Relaxed crystal structures

TaVS2 (P63/mmc), relaxed in r2SCAN+rVV10:
{"group": "P6_3/mmc", "cell": {"a": 3.297, "c": 12.637}, "sites": [["V", "2a", 0, 0, 0], ["Ta", "2b", 0, 0, 0.25], ["S", "4f", "1/3", "2/3", 0.121]]}

Mn2Ta9S6 (P-62m), relaxed in r2SCAN+rVV10:
{"group": "P-62m", "cell": {"a": 10.338, "c": 3.272}, "sites": [["Mn", "2c", "1/3", "2/3", 0], ["Ta", "6k", 0.4617, 0.1981, 0.5], ["Ta", "3f", 0.5412, 0, 0], ["S", "3f", 0.2921, 0, 0], ["S", "3g", 0.7243, 0, 0.5]]}

LiCrTaS3 (Cm), relaxed in r2SCAN+rVV10:
{"group": "Cm", "cell": {"a": 5.918, "b": 3.359, "c": 9.507, "beta": 93.12}, "sites": [["Li", "2a", 0, 0, 0], ["Cr", "2a", 0.0094, 0, 0.3049], ["Ta", "2a", 0.9705, 0, 0.6542], ["S", "2a", 0.3402, 0, 0.1634], ["S", "2a", 0.6286, 0, 0.49], ["S", "2a", 0.6521, 0, 0.8177]]}

LiCoTaS3 (P3m1), relaxed in r2SCAN+rVV10:
{"group": "P3m1", "cell": {"a": 3.417, "c": 9.565}, "sites": [["Ta", "1a", 0, 0, 0], ["Co", "1b", "1/3", "2/3", 0.3923], ["Li", "1a", 0, 0, 0.6678], ["S", "1b", "1/3", "2/3", 0.1575], ["S", "1c", "2/3", "1/3", 0.4943], ["S", "1b", "1/3", "2/3", 0.8376]]}

LiFeTaS3 (P3m1), relaxed in r2SCAN+rVV10:
{"group": "P3m1", "cell": {"a": 3.4, "c": 9.748}, "sites": [["Ta", "1a", 0, 0, 0], ["Fe", "1b", "1/3", "2/3", 0.3921], ["Li", "1a", 0, 0, 0.675], ["S", "1b", "1/3", "2/3", 0.1563], ["S", "1c", "2/3", "1/3", 0.5053], ["S", "1b", "1/3", "2/3", 0.8405]]}

NaCoTaS3 (P3m1), relaxed in r2SCAN:
{"group": "P3m1", "cell": {"a": 3.471, "c": 10.161}, "sites": [["Ta", "1a", 0, 0, 0], ["Co", "1b", "1/3", "2/3", 0.3687], ["Na", "1a", 0, 0, 0.6533], ["S", "1b", "1/3", "2/3", 0.1465], ["S", "1c", "2/3", "1/3", 0.4606], ["S", "1b", "1/3", "2/3", 0.8489]]}

Li2CoTa3S7 (Pm), relaxed in r2SCAN+rVV10:
{"group": "Pm", "cell": {"a": 5.825, "b": 3.368, "c": 22.361, "beta": 90}, "sites": [["Ta", "1a", 0, 0, 0], ["Ta", "1b", 0.5053, 0.5, 0.0007], ["S", "1a", 0.3356, 0, 0.0686], ["S", "1b", 0.8372, 0.5, 0.069], ["Co", "1a", 0.3327, 0, 0.169], ["Co", "1b", 0.8341, 0.5, 0.1693], ["S", "1a", 0.6683, 0, 0.2143], ["S", "1b", 0.1691, 0.5, 0.2147], ["Li", "1a", 0.0016, 0, 0.2894], ["Li", "1b", 0.5035, 0.5, 0.2892], ["S", "1a", 0.3361, 0, 0.362], ["S", "1b", 0.8349, 0.5, 0.3624], ["Ta", "1a", 0.0045, 0, 0.4319], ["Ta", "1b", 0.4996, 0.5, 0.4325], ["S", "1a", 0.3368, 0, 0.501], ["S", "1b", 0.8343, 0.5, 0.5006], ["Li", "1a", 0.0027, 0, 0.5744], ["S", "1a", 0.6722, 0, 0.6473], ["S", "1b", 0.1725, 0.5, 0.6473], ["Ta", "1a", 0.006, 0, 0.7171], ["Ta", "1b", 0.506, 0.5, 0.7156], ["S", "1a", 0.6726, 0, 0.7854], ["S", "1b", 0.1722, 0.5, 0.7854], ["Li", "1b", 0.503, 0.5, 0.8586], ["S", "1a", 0.3349, 0, 0.9317], ["S", "1b", 0.8377, 0.5, 0.9312]]}

LiMnTaS3 (P3m1), relaxed in r2SCAN:
{"group": "P3m1", "cell": {"a": 3.442, "c": 9.934}, "sites": [["Ta", "1a", 0, 0, 0], ["Mn", "1b", "1/3", "2/3", 0.3925], ["Li", "1a", 0, 0, 0.6791], ["S", "1b", "1/3", "2/3", 0.1529], ["S", "1c", "2/3", "1/3", 0.5157], ["S", "1b", "1/3", "2/3", 0.8449]]}

Li2MnSn2Ta4S9 (R3m), relaxed in r2SCAN+rVV10:
{"group": "R3m", "cell": {"a": 3.35, "c": 101.537}, "sites": [["Ta", "3a", 0, 0, 0], ["S", "3a", 0, 0, 0.3486], ["Mn", "3a", 0, 0, 0.3719], ["S", "3a", 0, 0, 0.7179], ["Li", "3a", 0, 0, 0.0672], ["S", "3a", 0, 0, 0.4166], ["Ta", "3a", 0, 0, 0.0988], ["S", "3a", 0, 0, 0.4472], ["Sn", "3a", 0, 0, 0.475], ["S", "3a", 0, 0, 0.5027], ["Ta", "3a", 0, 0, 0.8512], ["S", "3a", 0, 0, 0.5333], ["Li", "3a", 0, 0, 0.8827], ["S", "3a", 0, 0, 0.2322], ["Ta", "3a", 0, 0, 0.9144], ["S", "3a", 0, 0, 0.2627], ["Sn", "3a", 0, 0, 0.2906], ["S", "3a", 0, 0, 0.3183]]}

Li4MnTiTa3S9 (R3m), relaxed in r2SCAN+rVV10:
{"group": "R3m", "cell": {"a": 3.384, "c": 86.601}, "sites": [["Ta", "3a", 0, 0, 0], ["S", "3a", 0, 0, 0.3511], ["Mn", "3a", 0, 0, 0.3784], ["S", "3a", 0, 0, 0.7262], ["Li", "3a", 0, 0, 0.0783], ["S", "3a", 0, 0, 0.4304], ["Ta", "3a", 0, 0, 0.1151], ["S", "3a", 0, 0, 0.4664], ["Li", "3a", 0, 0, 0.152], ["S", "3a", 0, 0, 0.8371], ["Ti", "3a", 0, 0, 0.5208], ["S", "3a", 0, 0, 0.2045], ["Li", "3a", 0, 0, 0.8894], ["S", "3a", 0, 0, 0.5751], ["Ta", "3a", 0, 0, 0.9264], ["S", "3a", 0, 0, 0.6111], ["Li", "3a", 0, 0, 0.9632], ["S", "3a", 0, 0, 0.3154]]}

Li3Ta4S8 (P-3m1), relaxed in r2SCAN+rVV10:
{"group": "P-3m1", "cell": {"a": 3.339, "c": 25.274}, "sites": [["Li", "1a", 0, 0, 0], ["Li", "2c", 0, 0, 0.2552], ["Ta", "2c", 0, 0, 0.1269], ["Ta", "2c", 0, 0, 0.3818], ["S", "2d", "1/3", "2/3", 0.0647], ["S", "2d", "1/3", "2/3", 0.1889], ["S", "2d", "2/3", "1/3", 0.3188], ["S", "2d", "2/3", "1/3", 0.4418]]}

LiPb5MnTa6S13 (R3m), relaxed in r2SCAN:
{"group": "R3m", "cell": {"a": 3.375, "c": 164.564}, "sites": [["Ta", "3a", 0, 0, 0], ["S", "3a", 0, 0, 0.3427], ["Mn", "3a", 0, 0, 0.3572], ["S", "3a", 0, 0, 0.6983], ["Li", "3a", 0, 0, 0.3751], ["S", "3a", 0, 0, 0.0517], ["Ta", "3a", 0, 0, 0.3946], ["S", "3a", 0, 0, 0.0706], ["Pb", "3a", 0, 0, 0.0886], ["S", "3a", 0, 0, 0.1064], ["Ta", "3a", 0, 0, 0.7824], ["S", "3a", 0, 0, 0.125], ["Pb", "3a", 0, 0, 0.1429], ["S", "3a", 0, 0, 0.1608], ["Ta", "3a", 0, 0, 0.5035], ["S", "3a", 0, 0, 0.1794], ["Pb", "3a", 0, 0, 0.1973], ["S", "3a", 0, 0, 0.2152], ["Ta", "3a", 0, 0, 0.8912], ["S", "3a", 0, 0, 0.2338], ["Pb", "3a", 0, 0, 0.2517], ["S", "3a", 0, 0, 0.2696], ["Ta", "3a", 0, 0, 0.6122], ["S", "3a", 0, 0, 0.2882], ["Pb", "3a", 0, 0, 0.306], ["S", "3a", 0, 0, 0.3241]]}

LiPb3MnTa4S9 (R3m), relaxed in r2SCAN+rVV10:
{"group": "R3m", "cell": {"a": 3.363, "c": 110.206}, "sites": [["Ta", "3a", 0, 0, 0], ["S", "3a", 0, 0, 0.3474], ["Mn", "3a", 0, 0, 0.3689], ["S", "3a", 0, 0, 0.7138], ["Li", "3a", 0, 0, 0.3954], ["S", "3a", 0, 0, 0.0769], ["Ta", "3a", 0, 0, 0.4245], ["S", "3a", 0, 0, 0.105], ["Pb", "3a", 0, 0, 0.1317], ["S", "3a", 0, 0, 0.158], ["Ta", "3a", 0, 0, 0.8385], ["S", "3a", 0, 0, 0.1858], ["Pb", "3a", 0, 0, 0.2122], ["S", "3a", 0, 0, 0.2387], ["Ta", "3a", 0, 0, 0.5859], ["S", "3a", 0, 0, 0.2665], ["Pb", "3a", 0, 0, 0.2928], ["S", "3a", 0, 0, 0.3195]]}

LiPb4MnTa5S11 (R3m), relaxed in r2SCAN:
{"group": "R3m", "cell": {"a": 3.378, "c": 137.651}, "sites": [["Ta", "3a", 0, 0, 0], ["S", "3a", 0, 0, 0.3446], ["Mn", "3a", 0, 0, 0.3618], ["S", "3a", 0, 0, 0.7044], ["Li", "3a", 0, 0, 0.3832], ["S", "3a", 0, 0, 0.0618], ["Ta", "3a", 0, 0, 0.4066], ["S", "3a", 0, 0, 0.0843], ["Pb", "3a", 0, 0, 0.1059], ["S", "3a", 0, 0, 0.1271], ["Ta", "3a", 0, 0, 0.8049], ["S", "3a", 0, 0, 0.1494], ["Pb", "3a", 0, 0, 0.1708], ["S", "3a", 0, 0, 0.1922], ["Ta", "3a", 0, 0, 0.5366], ["S", "3a", 0, 0, 0.2144], ["Pb", "3a", 0, 0, 0.2358], ["S", "3a", 0, 0, 0.2572], ["Ta", "3a", 0, 0, 0.935], ["S", "3a", 0, 0, 0.2794], ["Pb", "3a", 0, 0, 0.3007], ["S", "3a", 0, 0, 0.3223]]}

LiPb4MnTa5S11 (R3m), relaxed in r2SCAN+rVV10:
{"group": "R3m", "cell": {"a": 3.36, "c": 136.986}, "sites": [["Ta", "3a", 0, 0, 0], ["S", "3a", 0, 0, 0.3447], ["Mn", "3a", 0, 0, 0.3619], ["S", "3a", 0, 0, 0.7046], ["Li", "3a", 0, 0, 0.3833], ["S", "3a", 0, 0, 0.0619], ["Ta", "3a", 0, 0, 0.4067], ["S", "3a", 0, 0, 0.0845], ["Pb", "3a", 0, 0, 0.1059], ["S", "3a", 0, 0, 0.1271], ["Ta", "3a", 0, 0, 0.805], ["S", "3a", 0, 0, 0.1496], ["Pb", "3a", 0, 0, 0.1709], ["S", "3a", 0, 0, 0.1921], ["Ta", "3a", 0, 0, 0.5367], ["S", "3a", 0, 0, 0.2146], ["Pb", "3a", 0, 0, 0.2358], ["S", "3a", 0, 0, 0.2571], ["Ta", "3a", 0, 0, 0.935], ["S", "3a", 0, 0, 0.2795], ["Pb", "3a", 0, 0, 0.3008], ["S", "3a", 0, 0, 0.3222]]}

LiPbMnTa2S5 (P3m1), relaxed in r2SCAN:
{"group": "P3m1", "cell": {"a": 3.404, "c": 18.918}, "sites": [["Ta", "1a", 0, 0, 0], ["S", "1b", "1/3", "2/3", 0.0813], ["Mn", "1b", "1/3", "2/3", 0.2069], ["S", "1c", "2/3", "1/3", 0.2728], ["Li", "1a", 0, 0, 0.3589], ["S", "1b", "1/3", "2/3", 0.4465], ["Ta", "1a", 0, 0, 0.5289], ["S", "1b", "1/3", "2/3", 0.6087], ["Pb", "1b", "1/3", "2/3", 0.7647], ["S", "1b", "1/3", "2/3", 0.9203]]}

LiPb4MnTa5S11 (P3m1), relaxed in r2SCAN+rVV10:
{"group": "P3m1", "cell": {"a": 3.363, "c": 45.604}, "sites": [["Ta", "1a", 0, 0, 0], ["S", "1b", "1/3", "2/3", 0.034], ["Mn", "1b", "1/3", "2/3", 0.0858], ["S", "1c", "2/3", "1/3", 0.1137], ["Li", "1a", 0, 0, 0.1493], ["S", "1b", "1/3", "2/3", 0.1851], ["Ta", "1a", 0, 0, 0.2195], ["S", "1b", "1/3", "2/3", 0.253], ["Pb", "1b", "1/3", "2/3", 0.3174], ["S", "1b", "1/3", "2/3", 0.3811], ["Ta", "1c", "2/3", "1/3", 0.4147], ["S", "1b", "1/3", "2/3", 0.4484], ["Pb", "1b", "1/3", "2/3", 0.5122], ["S", "1b", "1/3", "2/3", 0.5761], ["Ta", "1a", 0, 0, 0.6098], ["S", "1b", "1/3", "2/3", 0.6434], ["Pb", "1b", "1/3", "2/3", 0.7073], ["S", "1b", "1/3", "2/3", 0.7712], ["Ta", "1c", "2/3", "1/3", 0.8049], ["S", "1b", "1/3", "2/3", 0.8385], ["Pb", "1b", "1/3", "2/3", 0.9022], ["S", "1b", "1/3", "2/3", 0.9665]]}

LiPb4MnTa5S11 (R3m), relaxed in r2SCAN+rVV10:
{"group": "R3m", "cell": {"a": 3.364, "c": 135.582}, "sites": [["Ta", "3a", 0, 0, 0], ["S", "3a", 0, 0, 0.3449], ["Mn", "3a", 0, 0, 0.0252], ["S", "3a", 0, 0, 0.7018], ["Li", "3a", 0, 0, 0.3797], ["S", "3a", 0, 0, 0.059], ["Ta", "3a", 0, 0, 0.4039], ["S", "3a", 0, 0, 0.0818], ["Pb", "3a", 0, 0, 0.1035], ["S", "3a", 0, 0, 0.1249], ["Ta", "3a", 0, 0, 0.8029], ["S", "3a", 0, 0, 0.1475], ["Pb", "3a", 0, 0, 0.169], ["S", "3a", 0, 0, 0.1906], ["Ta", "3a", 0, 0, 0.5352], ["S", "3a", 0, 0, 0.2132], ["Pb", "3a", 0, 0, 0.2347], ["S", "3a", 0, 0, 0.2562], ["Ta", "3a", 0, 0, 0.9342], ["S", "3a", 0, 0, 0.2788], ["Pb", "3a", 0, 0, 0.3001], ["S", "3a", 0, 0, 0.3221]]}
